Relaxed structures from a DFT study of W on Mo's site at the ⟨100⟩ edge dislocation in Mo (Im-3m)

They can include metastable forms and reference structures, such as a clean host or a free molecule. Learned potentials proposed many of the starting structures, and made any amorphous part.

The defect in the dipole's cell (Mo587W), relaxed in PBEsol with the first 386 atoms held:
588
Lattice="33.1361 0 0 0.0801 30.9729 2.2131 0 0 8.8525" pbc="T T T"
Mo 2.434 0.115 2.214
Mo 5.752 0.269 2.214
Mo 9.05 0.395 2.215
Mo 30.522 2.029 2.214
Mo 0.67 2.172 2.214
Mo 3.99 2.324 2.214
Mo 7.349 2.524 2.214
Mo 10.694 2.629 2.215
Mo 28.83 4.128 2.214
Mo 32.056 4.253 2.214
Mo 2.166 4.386 2.214
Mo 5.458 4.538 2.214
Mo 12.685 4.525 2.216
Mo 8.857 4.796 2.215
Mo 24.039 6.228 2.215
Mo 20.884 6.273 2.215
Mo 27.196 6.273 2.215
Mo 17.724 6.394 2.215
Mo 30.359 6.372 2.214
Mo 0.39 6.494 2.215
Mo 3.573 6.622 2.215
Mo 11.289 6.626 2.218
Mo 14.548 6.554 2.215
Mo 6.757 6.777 2.215
Mo 19.416 8.543 2.215
Mo 22.511 8.459 2.215
Mo 25.614 8.457 2.215
Mo 28.721 8.528 2.214
Mo 31.82 8.642 2.214
Mo 16.344 8.687 2.215
Mo 1.76 8.773 2.214
Mo 13.34 8.846 2.216
Mo 4.787 8.926 2.214
Mo 7.712 9.121 2.216
Mo 10.466 9.086 2.216
Mo 21.018 10.728 2.215
Mo 24.078 10.677 2.214
Mo 27.144 10.715 2.214
Mo 30.202 10.817 2.214
Mo 17.98 10.856 2.215
Mo 0.104 10.951 2.214
Mo 14.979 11.032 2.215
Mo 3.113 11.105 2.214
Mo 12.019 11.245 2.215
Mo 6.087 11.284 2.215
Mo 9.059 11.44 2.216
Mo 22.566 12.93 2.214
Mo 25.606 12.921 2.214
Mo 19.54 13.039 2.215
Mo 28.644 13.005 2.214
Mo 31.664 13.139 2.214
Mo 16.539 13.212 2.215
Mo 1.531 13.295 2.214
Mo 13.554 13.409 2.215
Mo 4.524 13.46 2.214
Mo 7.526 13.598 2.215
Mo 10.556 13.59 2.215
Mo 24.084 15.144 2.214
Mo 21.055 15.217 2.214
Mo 27.115 15.193 2.214
Mo 30.127 15.33 2.214
Mo 18.055 15.391 2.215
Mo 33.128 15.487 2.214
Mo 2.993 15.645 2.214
Mo 15.066 15.583 2.214
Mo 6.005 15.781 2.215
Mo 9.036 15.83 2.215
Mo 12.066 15.757 2.214
Mo 28.596 17.514 2.215
Mo 31.589 17.68 2.214
Mo 1.456 17.835 2.215
Mo 13.58 17.935 2.214
Mo 4.477 17.969 2.215
Mo 10.555 18.044 2.214
Mo 7.514 18.054 2.215
Mo 30.007 19.87 2.215
Mo 33.016 20.023 2.215
Mo 2.918 20.157 2.215
Mo 5.977 20.26 2.215
Mo 9.043 20.297 2.214
Mo 31.36 22.201 2.214
Mo 1.3 22.333 2.214
Mo 4.4 22.446 2.214
Mo 7.506 22.517 2.214
Mo 32.73 24.48 2.214
Mo 2.761 24.602 2.214
Mo 5.925 24.702 2.214
Mo 9.081 24.747 2.214
Mo 1.064 26.721 2.214
Mo 4.29 26.847 2.214
Mo 7.504 26.938 2.214
Mo 32.45 28.802 2.214
Mo 2.599 28.945 2.214
Mo 5.874 29.08 2.214
Mo 9.124 29.161 2.214
Mo 30.687 30.859 2.214
Mo 0.778 0.038 4.427
Mo 4.091 0.192 4.427
Mo 7.407 0.346 4.428
Mo 10.68 0.395 4.428
Mo 32.161 2.1 4.427
Mo 2.322 2.247 4.427
Mo 5.661 2.414 4.427
Mo 12.339 2.514 4.428
Mo 9 2.595 4.428
Mo 27.222 4.077 4.428
Mo 30.44 4.188 4.428
Mo 0.538 4.319 4.428
Mo 14.342 4.405 4.428
Mo 3.791 4.456 4.427
Mo 7.144 4.661 4.428
Mo 10.455 4.899 4.429
Mo 22.459 6.238 4.428
Mo 25.615 6.241 4.428
Mo 19.301 6.326 4.428
Mo 28.774 6.317 4.427
Mo 31.938 6.432 4.428
Mo 16.128 6.475 4.428
Mo 1.97 6.557 4.427
Mo 12.932 6.615 4.43
Mo 5.148 6.69 4.428
Mo 8.415 6.878 4.427
Mo 24.06 8.447 4.428
Mo 20.96 8.493 4.428
Mo 27.167 8.486 4.428
Mo 17.872 8.609 4.428
Mo 30.271 8.582 4.427
Mo 0.225 8.705 4.427
Mo 3.281 8.844 4.428
Mo 14.824 8.769 4.429
Mo 11.86 8.926 4.429
Mo 6.259 9.002 4.428
Mo 9.098 9.301 4.43
Mo 22.546 10.692 4.428
Mo 25.611 10.685 4.427
Mo 19.496 10.786 4.428
Mo 28.675 10.76 4.427
Mo 16.474 10.94 4.428
Mo 31.725 10.88 4.427
Mo 1.613 11.026 4.427
Mo 13.495 11.123 4.428
Mo 4.602 11.191 4.428
Mo 7.555 11.398 4.428
Mo 10.557 11.389 4.429
Mo 24.086 12.912 4.427
Mo 21.05 12.973 4.428
Mo 27.127 12.953 4.427
Mo 18.036 13.118 4.428
Mo 30.156 13.068 4.427
Mo 0.031 13.216 4.427
Mo 15.046 13.31 4.428
Mo 3.028 13.378 4.427
Mo 6.022 13.54 4.428
Mo 12.062 13.508 4.428
Mo 9.043 13.622 4.428
Mo 22.567 15.163 4.427
Mo 25.603 15.153 4.427
Mo 19.554 15.298 4.428
Mo 28.623 15.259 4.427
Mo 31.628 15.407 4.428
Mo 16.56 15.487 4.427
Mo 1.492 15.567 4.427
Mo 4.498 15.715 4.428
Mo 13.567 15.676 4.427
Mo 7.518 15.821 4.428
Mo 10.553 15.811 4.428
Mo 27.098 17.434 4.427
Mo 30.093 17.596 4.428
Mo 33.089 17.759 4.428
Mo 2.965 17.906 4.428
Mo 5.994 18.022 4.428
Mo 12.071 18.002 4.427
Mo 9.035 18.062 4.428
Mo 31.508 19.949 4.428
Mo 1.396 20.094 4.428
Mo 4.446 20.214 4.428
Mo 7.51 20.289 4.427
Mo 10.575 20.283 4.427
Mo 32.895 22.269 4.428
Mo 2.85 22.392 4.428
Mo 5.954 22.488 4.427
Mo 9.06 22.527 4.427
Mo 1.182 24.542 4.427
Mo 4.346 24.657 4.427
Mo 7.506 24.734 4.427
Mo 32.583 26.655 4.427
Mo 2.68 26.786 4.427
Mo 5.898 26.898 4.427
Mo 9.107 26.956 4.427
Mo 0.96 28.874 4.427
Mo 4.24 29.016 4.427
Mo 7.503 29.132 4.427
Mo 32.342 30.936 4.427
Mo 2.434 0.115 6.641
Mo 5.753 0.269 6.64
Mo 9.05 0.395 6.641
Mo 30.522 2.029 6.641
Mo 0.67 2.172 6.641
Mo 3.99 2.324 6.64
Mo 7.349 2.524 6.641
Mo 10.694 2.629 6.641
Mo 28.83 4.128 6.641
Mo 32.056 4.253 6.641
Mo 2.166 4.386 6.641
Mo 5.458 4.538 6.64
Mo 12.685 4.525 6.642
Mo 8.857 4.797 6.641
Mo 24.039 6.228 6.641
Mo 20.884 6.273 6.641
Mo 27.196 6.273 6.641
Mo 17.724 6.394 6.641
Mo 30.359 6.372 6.64
Mo 0.39 6.494 6.641
Mo 3.573 6.622 6.641
Mo 11.289 6.626 6.643
Mo 14.548 6.554 6.642
Mo 6.757 6.777 6.641
Mo 19.416 8.543 6.641
Mo 22.511 8.459 6.641
Mo 25.614 8.457 6.641
Mo 28.721 8.528 6.641
Mo 31.82 8.642 6.64
Mo 16.344 8.687 6.642
Mo 1.76 8.773 6.64
Mo 13.34 8.846 6.643
Mo 4.787 8.926 6.641
Mo 7.712 9.121 6.642
Mo 10.466 9.086 6.643
Mo 21.018 10.728 6.641
Mo 24.078 10.677 6.641
Mo 27.144 10.715 6.64
Mo 30.202 10.817 6.64
Mo 17.98 10.856 6.641
Mo 0.104 10.951 6.64
Mo 14.979 11.032 6.641
Mo 3.113 11.105 6.64
Mo 12.019 11.245 6.641
Mo 6.087 11.284 6.641
Mo 9.059 11.44 6.642
Mo 22.566 12.93 6.641
Mo 25.606 12.921 6.64
Mo 19.54 13.039 6.641
Mo 28.644 13.005 6.64
Mo 31.664 13.139 6.64
Mo 16.539 13.212 6.641
Mo 1.531 13.295 6.64
Mo 13.554 13.409 6.641
Mo 4.524 13.46 6.64
Mo 7.526 13.598 6.641
Mo 10.556 13.59 6.641
Mo 24.084 15.144 6.64
Mo 21.055 15.217 6.64
Mo 27.115 15.193 6.64
Mo 30.127 15.33 6.64
Mo 18.055 15.391 6.641
Mo 33.128 15.487 6.64
Mo 2.993 15.645 6.641
Mo 15.066 15.583 6.64
Mo 6.005 15.781 6.641
Mo 9.036 15.83 6.641
Mo 12.066 15.757 6.641
Mo 28.596 17.514 6.641
Mo 31.589 17.68 6.641
Mo 1.456 17.835 6.641
Mo 13.58 17.935 6.64
Mo 4.477 17.969 6.641
Mo 10.555 18.044 6.64
Mo 7.514 18.054 6.641
Mo 30.007 19.87 6.641
Mo 33.016 20.023 6.641
Mo 2.918 20.157 6.641
Mo 5.977 20.26 6.641
Mo 9.043 20.297 6.64
Mo 31.36 22.201 6.641
Mo 1.3 22.333 6.641
Mo 4.4 22.446 6.641
Mo 7.506 22.517 6.64
Mo 32.73 24.48 6.64
Mo 2.761 24.602 6.641
Mo 5.925 24.702 6.64
Mo 9.081 24.747 6.64
Mo 1.064 26.721 6.64
Mo 4.29 26.847 6.64
Mo 7.504 26.938 6.64
Mo 32.45 28.802 6.641
Mo 2.599 28.945 6.64
Mo 5.874 29.08 6.64
Mo 9.124 29.161 6.64
Mo 30.687 30.859 6.641
Mo 0.778 0.038 8.854
Mo 4.091 0.192 8.854
Mo 7.407 0.346 8.854
Mo 10.68 0.395 8.855
Mo 32.161 2.1 8.854
Mo 2.322 2.247 8.854
Mo 5.661 2.414 8.854
Mo 12.339 2.514 8.855
Mo 9 2.595 8.855
Mo 27.222 4.077 8.854
Mo 30.44 4.188 8.854
Mo 0.538 4.319 8.854
Mo 14.341 4.405 8.855
Mo 3.791 4.456 8.854
Mo 7.144 4.661 8.855
Mo 10.456 4.897 8.856
Mo 22.459 6.238 8.855
Mo 25.615 6.241 8.855
Mo 19.301 6.326 8.855
Mo 28.774 6.317 8.854
Mo 31.938 6.432 8.855
Mo 16.128 6.475 8.855
Mo 1.97 6.557 8.854
Mo 12.932 6.615 8.857
Mo 5.148 6.69 8.855
Mo 8.415 6.878 8.854
Mo 24.06 8.447 8.855
Mo 20.96 8.493 8.855
Mo 27.167 8.486 8.854
Mo 17.872 8.609 8.855
Mo 30.271 8.582 8.854
Mo 0.225 8.705 8.854
Mo 3.281 8.844 8.854
Mo 14.824 8.769 8.856
Mo 11.86 8.926 8.856
Mo 6.259 9.002 8.855
Mo 9.098 9.301 8.856
Mo 22.546 10.692 8.854
Mo 25.611 10.685 8.854
Mo 19.496 10.786 8.855
Mo 28.675 10.76 8.854
Mo 16.474 10.94 8.855
Mo 31.725 10.88 8.854
Mo 1.613 11.026 8.854
Mo 13.495 11.123 8.855
Mo 4.602 11.192 8.854
Mo 7.555 11.398 8.854
Mo 10.557 11.389 8.855
Mo 24.086 12.912 8.854
Mo 21.05 12.973 8.854
Mo 27.127 12.953 8.854
Mo 18.036 13.118 8.855
Mo 30.156 13.068 8.854
Mo 0.031 13.216 8.854
Mo 15.046 13.31 8.855
Mo 3.028 13.378 8.854
Mo 6.022 13.54 8.855
Mo 12.062 13.508 8.855
Mo 9.043 13.622 8.855
Mo 22.567 15.163 8.854
Mo 25.603 15.153 8.854
Mo 19.554 15.298 8.854
Mo 28.623 15.259 8.854
Mo 31.628 15.407 8.854
Mo 16.56 15.487 8.854
Mo 1.492 15.567 8.854
Mo 4.498 15.715 8.855
Mo 13.567 15.676 8.854
Mo 7.518 15.821 8.855
Mo 10.553 15.811 8.854
Mo 27.098 17.434 8.853
Mo 30.093 17.596 8.855
Mo 33.089 17.759 8.855
Mo 2.965 17.906 8.854
Mo 5.994 18.022 8.855
Mo 12.071 18.002 8.854
Mo 9.035 18.062 8.854
Mo 31.508 19.949 8.854
Mo 1.396 20.094 8.855
Mo 4.446 20.214 8.854
Mo 7.51 20.289 8.854
Mo 10.575 20.283 8.854
Mo 32.895 22.269 8.854
Mo 2.85 22.392 8.854
Mo 5.954 22.488 8.854
Mo 9.06 22.527 8.854
Mo 1.182 24.542 8.854
Mo 4.346 24.657 8.854
Mo 7.506 24.734 8.854
Mo 32.583 26.655 8.854
Mo 2.68 26.786 8.854
Mo 5.898 26.898 8.854
Mo 9.107 26.956 8.854
Mo 0.96 28.874 8.854
Mo 4.24 29.016 8.854
Mo 7.503 29.132 8.854
Mo 32.342 30.936 8.854
Mo 15.678 0.063 2.215
Mo 12.324 0.32 2.215
Mo 23.998 1.816 2.215
Mo 20.754 1.877 2.214
Mo 27.247 1.895 2.215
Mo 17.47 2.064 2.215
Mo 14.122 2.3 2.215
Mo 22.416 4.031 2.215
Mo 25.618 4.037 2.215
Mo 19.205 4.134 2.215
Mo 15.972 4.303 2.215
Mo 22.565 17.382 2.214
Mo 25.595 17.376 2.214
Mo 19.566 17.563 2.214
Mo 16.581 17.762 2.214
Mo 24.064 19.531 2.213
Mo 21.1 19.722 2.213
Mo 27.035 19.691 2.214
Mo 18.14 19.941 2.214
Mo 15.14 20.119 2.214
Mo 12.103 20.246 2.214
Mo 22.656 21.866 2.212
Mo 25.409 21.855 2.213
Mo 28.333 22.049 2.215
Mo 19.782 22.122 2.212
Mo 16.777 22.288 2.213
Mo 13.706 22.432 2.214
Mo 10.61 22.516 2.214
Mo 26.358 24.198 2.214
Mo 21.84 24.313 2.212
Mo 18.579 24.419 2.213
Mo 29.546 24.352 2.214
Mo 15.4 24.58 2.213
Mo 12.238 24.702 2.214
Mo 24.238 26.178 2.214
W 20.456 26.448 2.213
Mo 27.657 26.436 2.215
Mo 30.953 26.588 2.214
Mo 17.156 26.67 2.214
Mo 13.919 26.841 2.214
Mo 10.706 26.945 2.214
Mo 22.425 28.361 2.214
Mo 25.765 28.449 2.214
Mo 29.128 28.649 2.215
Mo 19.001 28.677 2.214
Mo 15.653 28.91 2.214
Mo 12.367 29.101 2.215
Mo 24.074 30.585 2.214
Mo 20.797 30.662 2.214
Mo 27.368 30.704 2.215
Mo 17.443 30.912 2.214
Mo 13.984 0.195 4.428
Mo 22.376 1.827 4.427
Mo 25.618 1.843 4.428
Mo 19.115 1.963 4.427
Mo 28.881 1.958 4.428
Mo 15.801 2.174 4.428
Mo 24.014 4.019 4.428
Mo 20.811 4.07 4.428
Mo 17.583 4.215 4.428
Mo 24.078 17.351 4.427
Mo 21.059 17.465 4.427
Mo 18.074 17.663 4.427
Mo 15.084 17.856 4.427
Mo 22.565 19.581 4.427
Mo 25.566 19.577 4.428
Mo 19.625 19.847 4.427
Mo 28.519 19.783 4.428
Mo 16.647 20.034 4.427
Mo 13.625 20.189 4.427
Mo 24.024 21.675 4.425
Mo 21.261 22.037 4.426
Mo 26.862 21.973 4.427
Mo 29.839 22.131 4.427
Mo 18.298 22.203 4.426
Mo 15.25 22.365 4.427
Mo 12.162 22.482 4.427
Mo 24.701 24.1 4.428
Mo 27.969 24.286 4.427
Mo 20.194 24.352 4.423
Mo 31.149 24.417 4.428
Mo 16.997 24.499 4.427
Mo 13.823 24.649 4.426
Mo 10.662 24.736 4.427
Mo 22.628 26.105 4.421
Mo 25.969 26.313 4.427
Mo 29.327 26.518 4.427
Mo 18.791 26.567 4.426
Mo 15.542 26.759 4.427
Mo 12.312 26.905 4.427
Mo 24.117 28.383 4.428
Mo 20.781 28.467 4.427
Mo 27.456 28.559 4.428
Mo 30.798 28.727 4.428
Mo 17.323 28.8 4.428
Mo 14.008 29.013 4.428
Mo 10.747 29.15 4.428
Mo 22.441 30.587 4.428
Mo 25.714 30.628 4.428
Mo 19.137 30.781 4.427
Mo 29.029 30.781 4.428
Mo 15.678 0.063 6.641
Mo 12.324 0.32 6.641
Mo 23.998 1.816 6.64
Mo 20.754 1.877 6.64
Mo 27.247 1.895 6.641
Mo 17.47 2.064 6.64
Mo 14.122 2.3 6.641
Mo 22.416 4.031 6.641
Mo 25.617 4.037 6.641
Mo 19.205 4.135 6.641
Mo 15.972 4.304 6.641
Mo 22.565 17.382 6.64
Mo 25.594 17.376 6.64
Mo 19.566 17.564 6.64
Mo 16.581 17.762 6.64
Mo 24.063 19.534 6.639
Mo 21.101 19.725 6.64
Mo 27.034 19.691 6.64
Mo 18.141 19.941 6.64
Mo 15.141 20.119 6.64
Mo 12.103 20.246 6.64
Mo 22.655 21.881 6.638
Mo 25.409 21.855 6.639
Mo 28.333 22.049 6.641
Mo 19.782 22.126 6.638
Mo 16.777 22.288 6.64
Mo 13.706 22.432 6.64
Mo 10.61 22.515 6.64
Mo 26.358 24.198 6.64
Mo 21.829 24.336 6.638
Mo 18.576 24.42 6.64
Mo 29.546 24.352 6.64
Mo 15.4 24.581 6.64
Mo 12.238 24.702 6.64
Mo 24.238 26.178 6.64
Mo 20.447 26.445 6.639
Mo 27.658 26.436 6.641
Mo 30.953 26.588 6.641
Mo 17.154 26.67 6.64
Mo 13.918 26.841 6.64
Mo 10.706 26.945 6.64
Mo 22.427 28.354 6.641
Mo 25.765 28.448 6.641
Mo 29.129 28.649 6.641
Mo 19.004 28.674 6.64
Mo 15.653 28.91 6.641
Mo 12.367 29.101 6.641
Mo 24.072 30.583 6.64
Mo 20.797 30.658 6.64
Mo 27.367 30.704 6.641
Mo 17.445 30.911 6.64
Mo 13.984 0.195 8.854
Mo 22.376 1.827 8.854
Mo 25.618 1.843 8.854
Mo 19.115 1.963 8.853
Mo 28.881 1.958 8.854
Mo 15.8 2.174 8.854
Mo 24.014 4.019 8.854
Mo 20.811 4.07 8.854
Mo 17.583 4.215 8.854
Mo 24.078 17.351 8.853
Mo 21.059 17.465 8.853
Mo 18.074 17.663 8.853
Mo 15.084 17.856 8.853
Mo 22.565 19.581 8.852
Mo 25.566 19.577 8.853
Mo 19.625 19.847 8.853
Mo 28.519 19.783 8.854
Mo 16.647 20.034 8.853
Mo 13.625 20.189 8.853
Mo 24.024 21.675 8.851
Mo 21.261 22.037 8.851
Mo 26.862 21.973 8.853
Mo 29.839 22.131 8.854
Mo 18.298 22.203 8.852
Mo 15.25 22.365 8.853
Mo 12.162 22.482 8.853
Mo 24.701 24.1 8.854
Mo 27.969 24.286 8.853
Mo 20.194 24.352 8.854
Mo 31.149 24.417 8.854
Mo 16.997 24.499 8.853
Mo 13.823 24.649 8.853
Mo 10.662 24.736 8.853
Mo 22.628 26.105 8.858
Mo 25.969 26.313 8.854
Mo 29.327 26.518 8.854
Mo 18.791 26.567 8.854
Mo 15.542 26.759 8.854
Mo 12.312 26.905 8.854
Mo 24.117 28.383 8.853
Mo 20.781 28.467 8.853
Mo 27.456 28.559 8.854
Mo 30.797 28.727 8.854
Mo 17.323 28.8 8.853
Mo 14.008 29.013 8.854
Mo 10.746 29.15 8.854
Mo 22.441 30.587 8.853
Mo 25.714 30.628 8.853
Mo 19.137 30.781 8.853
Mo 29.028 30.781 8.854
